Relaxed surfaces of WRu2Zn (Fm-3m)

Miller indices refer to the conventional cell with roughly a = 6.1 Å. A slab's termination, or an adsorbate's site, needn't be the most stable one. Unless it was free, the lattice is the bulk crystal's, which may come from another functional.

A (110) slab (8 Ru, 4 W and 4 Zn atoms), relaxed in RPBE:
16
Lattice="4.3514 0 0 0 6.1538 0 0 0 21.2671" pbc="T T F"
Zn 0 3.077 6.93
Ru 2.176 1.58 7.449
Ru 2.176 4.574 7.449
W 0 0 7.557
Zn 2.176 0 9.54
Ru 0 1.572 9.52
W 2.176 3.077 9.495
Ru 0 4.582 9.52
Ru 2.176 1.505 11.747
Zn 0 3.077 11.727
Ru 2.176 4.649 11.747
W 0 0 11.772
W 2.176 3.077 13.71
Ru 0 1.497 13.818
Ru 0 4.657 13.818
Zn 2.176 0 14.337

A (110) slab with CO added as an adsorbate (1 C, 1 O, 16 Ru, 8 W and 8 Zn atoms), relaxed in RPBE with the first 16 atoms held:
34
Lattice="4.3514 6.1538 0 -4.3514 6.1538 0 0 0 21.2671" pbc="T T F"
Zn 0 3.077 5.68
Zn 0 9.231 5.68
Ru -2.176 4.574 6.199
Ru 2.176 4.574 6.199
Ru -2.176 7.734 6.199
Ru 2.176 7.734 6.199
W 0 0 6.307
W 0 6.154 6.307
W -2.176 3.077 8.245
W 2.176 3.077 8.245
Ru 0 1.572 8.27
Ru 0 4.582 8.27
Zn -2.176 6.154 8.29
Zn 2.176 6.154 8.29
Ru 0 7.726 8.27
Ru 0 10.736 8.27
Zn 0 3.078 10.489
Ru -2.176 4.638 10.497
Ru 2.176 4.638 10.497
W 0 6.163 10.514
Ru -2.211 7.652 10.512
Ru 2.211 7.652 10.512
Zn 0 9.225 10.46
W 0 12.282 10.5
Ru 0 4.737 12.542
W -2.161 9.25 12.472
W 2.161 9.25 12.472
Ru 0 7.7 12.552
Ru 0 10.817 12.561
Ru 0 1.649 12.759
Zn -2.18 6.191 13.011
Zn 2.18 6.191 13.011
C 0 1.702 14.648
O 0 1.736 15.814

A (110) slab with CO added as an adsorbate (1 C, 1 O, 16 Ru, 8 W and 8 Zn atoms), relaxed in RPBE with the first 16 atoms held:
34
Lattice="4.3514 6.1538 0 -4.3514 6.1538 0 0 0 21.2671" pbc="T T F"
Zn 0 3.077 5.68
Zn 0 9.231 5.68
Ru -2.176 4.574 6.199
Ru 2.176 4.574 6.199
Ru -2.176 7.734 6.199
Ru 2.176 7.734 6.199
W 0 0 6.307
W 0 6.154 6.307
W -2.176 3.077 8.245
W 2.176 3.077 8.245
Ru 0 1.572 8.27
Ru 0 4.582 8.27
Zn -2.176 6.154 8.29
Zn 2.176 6.154 8.29
Ru 0 7.726 8.27
Ru 0 10.736 8.27
W 0.001 0 10.491
Zn 0.001 3.063 10.471
Ru -2.179 4.647 10.501
Ru 2.18 4.647 10.501
W 0.001 6.153 10.523
Ru -2.179 7.66 10.502
Ru 2.18 7.66 10.502
Zn 0.001 9.243 10.471
W -2.175 3.077 12.468
W -2.175 9.23 12.468
Ru 0.001 1.44 12.637
Ru 0.001 4.61 12.558
Ru 0.001 7.695 12.558
Ru 0.001 10.864 12.637
Zn -2.064 6.152 13.025
Zn 2.067 6.152 13.023
C 0.002 12.302 14.129
O 0.001 0.001 15.324
